Relaxed structures: Im-3m Li(100) on Pm-3n Cr3Si(100)

8 cells of Li(100) on 5 of Cr3Si(100), with [011] along [012]; the film is strained by +1.6% and +1.6% in the plane and −2.4% along its normal. The learned potential PET-MAD placed the film on the substrate, for up to three pairs of terminations. DFT then relaxed up to 6 Å on each side of the interface, with the rest of the substrate held and the rest of the film rigid, and the same atoms of each slab alone.

The interface (Cr90Li56Si30), relaxed in r2SCAN+rVV10:
176
Lattice="4.4659 8.9318 0 -8.9318 4.4659 0 0 0 38.4" pbc="T T F"
Cr 0.002 2.225 7.504
Cr -4.464 6.691 7.504
Cr 0.002 6.691 7.504
Cr -4.464 11.157 7.504
Cr 0.002 11.157 7.504
Si -2.232 2.236 8.389
Si -6.698 6.702 8.389
Si -2.232 6.702 8.389
Si 2.234 6.702 8.389
Si -2.232 11.168 8.389
Cr -7.916 4.468 8.454
Cr -5.481 4.468 8.454
Cr -3.45 4.468 8.454
Cr -1.015 4.468 8.454
Cr 1.016 4.468 8.454
Cr -5.481 8.934 8.454
Cr -3.45 8.934 8.454
Cr -1.015 8.934 8.454
Cr 1.016 8.934 8.454
Cr 3.451 8.934 8.454
Cr -4.466 2.234 9.51
Cr 0 2.234 9.51
Cr -4.466 6.699 9.51
Cr 0 6.699 9.51
Cr -4.466 11.165 9.51
Si -0.001 0.001 10.7
Cr -2.234 1.121 10.662
Cr -2.234 3.345 10.661
Si -4.467 4.466 10.7
Si -0.001 4.466 10.7
Cr -6.7 5.587 10.662
Cr -2.234 5.587 10.662
Cr 2.232 5.587 10.662
Cr -6.7 7.811 10.661
Cr -2.234 7.811 10.661
Cr 2.232 7.811 10.661
Si -4.467 8.932 10.7
Si -0.001 8.932 10.7
Cr -2.234 10.053 10.662
Cr -2.234 12.277 10.661
Cr 0.001 2.231 11.833
Cr -4.465 6.697 11.833
Cr 0.001 6.697 11.833
Cr -4.465 11.163 11.833
Cr 0.001 11.163 11.833
Si -2.233 2.233 12.896
Cr -7.815 4.466 12.896
Cr -5.582 4.466 12.896
Cr -3.349 4.466 12.896
Cr -1.117 4.466 12.896
Cr 1.117 4.466 12.896
Si -6.699 6.699 12.896
Si -2.233 6.699 12.896
Si 2.233 6.699 12.896
Cr -5.582 8.932 12.896
Cr -3.349 8.932 12.896
Cr -1.116 8.932 12.896
Cr 1.117 8.932 12.896
Cr 3.349 8.932 12.896
Si -2.233 11.165 12.896
Cr -4.466 2.233 14.013
Cr 0 2.233 14.013
Cr -4.466 6.699 14.013
Cr 0 6.699 14.013
Cr -4.466 11.165 14.013
Si 0 0 15.135
Cr -2.231 1.124 15.125
Cr -2.235 3.346 15.13
Si -4.464 4.469 15.135
Si -0.001 4.467 15.142
Cr -6.696 5.587 15.123
Cr -2.228 5.591 15.131
Cr 2.236 5.587 15.126
Cr -6.702 7.811 15.126
Cr -2.238 7.808 15.131
Cr 2.23 7.811 15.123
Si -4.465 8.932 15.143
Si -0.002 8.93 15.136
Cr -2.231 10.053 15.13
Cr -2.235 12.275 15.126
Cr -4.467 2.233 16.319
Cr -0.001 2.232 16.319
Cr -4.46 6.703 16.326
Cr -0.006 6.696 16.326
Cr -4.465 11.167 16.321
Cr -7.808 4.466 17.346
Cr -5.589 4.469 17.341
Cr -3.342 4.468 17.35
Si -6.695 6.701 17.346
Si 2.229 6.699 17.346
Cr 1.122 8.93 17.342
Cr 3.342 8.934 17.345
Si -2.23 2.235 17.361
Cr -1.123 4.468 17.366
Cr 1.118 4.462 17.357
Si -2.234 6.7 17.377
Cr -5.585 8.939 17.356
Cr -3.344 8.931 17.367
Cr -1.124 8.931 17.351
Si -2.237 11.165 17.364
Cr -4.466 2.233 18.528
Cr -0.002 2.23 18.548
Cr -4.468 6.717 18.568
Cr 0.002 6.685 18.566
Cr -4.464 11.173 18.551
Cr -6.68 3.408 19.514
Cr -2.251 3.401 19.523
Cr 2.224 5.536 19.493
Cr -6.711 5.552 19.491
Cr 2.246 7.848 19.492
Cr -6.695 7.865 19.492
Cr -2.215 9.998 19.526
Cr 2.214 9.993 19.509
Si 0 0.004 19.577
Si -0.002 4.441 19.608
Si -4.477 4.482 19.553
Cr -2.242 5.552 19.554
Cr -2.227 7.851 19.554
Si 0.012 8.917 19.558
Si -4.469 8.962 19.608
Li -4.453 2.23 20.964
Li -0.243 1.96 21.084
Li 0.309 6.535 21.142
Li -4.789 6.881 21.147
Li -4.232 11.462 21.089
Li -1.229 4.326 21.895
Li -3.247 9.116 21.893
Li -3.977 4.598 22.021
Li -0.502 8.809 22.039
Li 1.364 3.59 22.056
Li -7.048 4.921 22.123
Li 2.571 8.538 22.117
Li -5.843 9.849 22.068
Li -2.254 6.717 22.394
Li -2.609 2.265 22.838
Li -1.85 11.191 22.809
Li 1.284 6.309 24.097
Li -5.745 7.182 24.099
Li -0.233 1.748 24.224
Li -4.22 11.748 24.22
Li -4.907 3.993 24.506
Li -1.684 4.99 24.52
Li -2.776 8.505 24.52
Li 0.429 9.502 24.511
Li -2.791 2.841 26.02
Li 0.559 3.958 26.02
Li -7.257 5.074 26.02
Li -3.907 6.191 26.02
Li -0.558 7.307 26.02
Li 2.792 8.424 26.02
Li -5.024 9.54 26.02
Li -1.674 10.657 26.02
Li -0.559 1.728 27.666
Li -5.025 3.961 27.666
Li -1.676 5.078 27.666
Li 1.674 6.194 27.666
Li -6.142 7.311 27.666
Li -2.792 8.427 27.666
Li 0.557 9.544 27.666
Li -3.909 11.777 27.666
Li -2.792 2.852 29.288
Li 0.557 3.968 29.288
Li -7.258 5.085 29.288
Li -3.909 6.201 29.288
Li -0.559 7.317 29.288
Li 2.79 8.434 29.288
Li -5.025 9.55 29.288
Li -1.676 10.667 29.288
Li -0.562 1.737 31.09
Li -5.028 3.97 31.09
Li -1.679 5.086 31.09
Li 1.671 6.203 31.09
Li -6.144 7.319 31.09
Li -2.795 8.436 31.09
Li 0.554 9.552 31.09
Li -3.912 11.785 31.09

The strained slab of Im-3m Li(100) alone (Li56), relaxed in r2SCAN+rVV10:
56
Lattice="4.4659 8.9318 0 -8.9318 4.4659 0 0 0 24" pbc="T T F"
Li -0.559 1.761 6.928
Li -5.025 3.994 6.928
Li -1.676 5.111 6.928
Li 1.674 6.227 6.928
Li -6.141 7.344 6.928
Li -2.792 8.46 6.928
Li 0.557 9.577 6.928
Li -3.909 11.809 6.928
Li -2.79 2.875 8.73
Li 0.56 3.992 8.73
Li -7.255 5.108 8.73
Li -3.906 6.225 8.73
Li -0.557 7.341 8.73
Li 2.793 8.458 8.73
Li -5.023 9.574 8.73
Li -1.673 10.691 8.73
Li -0.556 1.753 10.353
Li -5.022 3.986 10.353
Li -1.672 5.103 10.353
Li 1.677 6.219 10.353
Li -6.138 7.335 10.353
Li -2.789 8.452 10.353
Li 0.561 9.568 10.353
Li -3.905 11.801 10.353
Li -2.788 2.866 12.002
Li 0.562 3.983 12.002
Li -7.254 5.099 12.002
Li -3.904 6.216 12.002
Li -0.555 7.332 12.002
Li 2.795 8.449 12.002
Li -5.021 9.565 12.002
Li -1.671 10.681 12.002
Li -0.556 1.753 13.648
Li -5.022 3.986 13.648
Li -1.673 5.102 13.648
Li 1.677 6.219 13.648
Li -6.139 7.335 13.648
Li -2.789 8.452 13.648
Li 0.56 9.568 13.648
Li -3.906 11.801 13.648
Li -2.789 2.876 15.27
Li 0.56 3.993 15.27
Li -7.255 5.109 15.27
Li -3.906 6.226 15.27
Li -0.556 7.342 15.27
Li 2.793 8.459 15.27
Li -5.022 9.575 15.27
Li -1.673 10.692 15.27
Li -0.559 1.762 17.072
Li -5.025 3.995 17.072
Li -1.676 5.111 17.072
Li 1.674 6.228 17.072
Li -6.141 7.344 17.072
Li -2.792 8.46 17.072
Li 0.557 9.577 17.072
Li -3.909 11.81 17.072

The interface (Cr90Li56Si30), relaxed in r2SCAN+rVV10:
176
Lattice="4.4659 8.9318 0 -8.9318 4.4659 0 0 0 38.4" pbc="T T F"
Si -0.002 0.002 7.551
Si -4.468 4.467 7.551
Si -0.002 4.467 7.551
Si -4.468 8.933 7.551
Si -0.002 8.933 7.551
Cr -6.703 3.417 7.784
Cr -2.237 3.416 7.784
Cr -6.701 5.51 7.785
Cr -2.235 5.51 7.785
Cr 2.231 5.51 7.785
Cr -6.703 7.882 7.784
Cr -2.237 7.882 7.784
Cr 2.229 7.882 7.784
Cr -2.235 9.976 7.785
Cr 2.231 9.976 7.785
Cr -4.463 2.234 8.555
Cr 0.003 2.234 8.555
Cr -4.463 6.7 8.555
Cr 0.003 6.7 8.555
Cr -4.463 11.166 8.555
Cr -7.84 4.467 9.833
Cr -5.559 4.467 9.833
Cr -3.374 4.467 9.833
Cr -1.093 4.467 9.833
Cr 1.092 4.467 9.833
Cr -5.559 8.933 9.833
Cr -3.374 8.933 9.833
Cr -1.093 8.933 9.833
Cr 1.092 8.933 9.833
Cr 3.373 8.933 9.833
Si -2.232 2.234 9.875
Si -6.698 6.7 9.875
Si -2.232 6.7 9.875
Si 2.234 6.7 9.875
Si -2.232 11.166 9.875
Cr -4.465 2.234 10.906
Cr 0.001 2.234 10.906
Cr -4.465 6.7 10.906
Cr 0.001 6.7 10.906
Cr -4.465 11.166 10.906
Si 0 0.002 12.056
Cr -6.699 3.361 12.056
Cr -2.233 3.361 12.056
Si -4.466 4.468 12.056
Si 0 4.468 12.056
Cr -6.699 5.573 12.056
Cr -2.233 5.573 12.056
Cr 2.233 5.573 12.056
Cr -6.699 7.827 12.056
Cr -2.233 7.827 12.056
Cr 2.233 7.827 12.056
Si -4.466 8.934 12.056
Si 0 8.934 12.056
Cr -2.233 10.039 12.056
Cr 2.233 10.039 12.056
Cr -4.466 2.233 13.159
Cr 0 2.233 13.159
Cr -4.466 6.699 13.159
Cr 0 6.699 13.159
Cr -4.466 11.165 13.159
Si -2.233 2.233 14.276
Cr -7.815 4.466 14.276
Cr -5.582 4.466 14.276
Cr -3.349 4.466 14.276
Cr -1.117 4.466 14.276
Cr 1.117 4.466 14.276
Si -6.699 6.699 14.276
Si -2.233 6.699 14.276
Si 2.233 6.699 14.276
Cr -5.582 8.932 14.276
Cr -3.349 8.932 14.276
Cr -1.116 8.932 14.276
Cr 1.117 8.932 14.276
Cr 3.349 8.932 14.276
Si -2.233 11.165 14.276
Cr 0.001 2.237 15.356
Cr -4.463 6.706 15.367
Cr 0 6.699 15.376
Cr -4.469 11.158 15.367
Cr -0.001 11.161 15.356
Cr -2.223 3.348 16.509
Si -4.451 4.471 16.486
Si 0.012 4.476 16.513
Cr -6.7 5.587 16.503
Cr -2.23 5.584 16.538
Cr -6.693 7.813 16.528
Cr 2.23 7.814 16.538
Si -4.466 8.932 16.528
Si -0.013 8.922 16.513
Si 4.451 8.926 16.487
Cr 2.223 10.049 16.509
Cr -2.239 10.051 16.528
Cr -2.231 12.277 16.503
Cr 2.234 5.587 16.553
Cr -2.234 7.81 16.553
Cr 0.015 2.229 17.605
Cr -4.453 6.692 17.647
Cr -4.479 11.172 17.648
Cr -0.016 11.168 17.605
Cr 0 6.699 17.665
Cr -7.8 4.469 18.639
Cr -5.598 4.464 18.638
Cr -3.395 4.431 18.743
Cr -1.082 4.434 18.717
Cr 1.082 8.964 18.718
Cr 3.394 8.967 18.742
Si -2.233 2.233 18.786
Cr 1.093 4.446 18.791
Si -6.679 6.693 18.802
Cr -5.551 8.932 18.789
Cr -3.381 8.932 18.79
Cr -1.093 8.952 18.792
Si -2.254 11.171 18.802
Si -2.217 6.666 18.855
Si 2.217 6.732 18.855
Cr -0.004 2.248 19.652
Cr -4.427 6.706 19.725
Cr 0.003 11.147 19.653
Cr -4.505 11.153 19.726
Cr 0 6.699 19.775
Li -2.244 5.125 21.044
Li 2.244 8.27 21.045
Li 2.219 5.545 21.093
Li -2.218 7.85 21.096
Li -5.092 4.342 21.217
Li -8.311 4.585 21.216
Li -6.625 6.994 21.298
Li -2.311 10.858 21.293
Li -2.232 2.23 21.362
Li 0.126 4.056 21.669
Li -0.126 9.341 21.675
Li -4.469 8.925 21.808
Li 0.004 6.695 22.721
Li -3.807 6.044 22.997
Li -5.125 11.808 23.001
Li -6.703 4.446 23.426
Li -0.251 1.594 23.696
Li -4.211 2.862 23.699
Li -5.951 7.156 24.09
Li -2.98 10.669 24.082
Li -1.295 4.476 24.212
Li 2.107 5.455 24.206
Li -2.101 7.912 24.21
Li 1.298 8.907 24.214
Li -2.232 2.222 26.02
Li 1.118 3.339 26.02
Li -6.698 4.455 26.02
Li -3.348 5.572 26.02
Li 0.001 6.688 26.02
Li 3.351 7.805 26.02
Li -4.465 8.921 26.02
Li -1.115 10.038 26.02
Li 0 1.109 27.666
Li -4.466 3.342 27.666
Li -1.117 4.459 27.666
Li 2.232 5.575 27.666
Li -5.583 6.691 27.666
Li -2.233 7.808 27.666
Li 1.116 8.925 27.666
Li -3.35 11.158 27.666
Li -2.233 2.232 29.288
Li 1.116 3.349 29.288
Li -6.699 4.465 29.288
Li -3.35 5.582 29.288
Li 0 6.698 29.288
Li 3.349 7.815 29.288
Li -4.466 8.931 29.288
Li -1.117 10.048 29.288
Li -0.003 1.118 31.09
Li -4.469 3.351 31.09
Li -1.12 4.467 31.09
Li 2.23 5.584 31.09
Li -5.585 6.7 31.09
Li -2.236 7.817 31.09
Li 1.113 8.933 31.09
Li -3.353 11.166 31.09
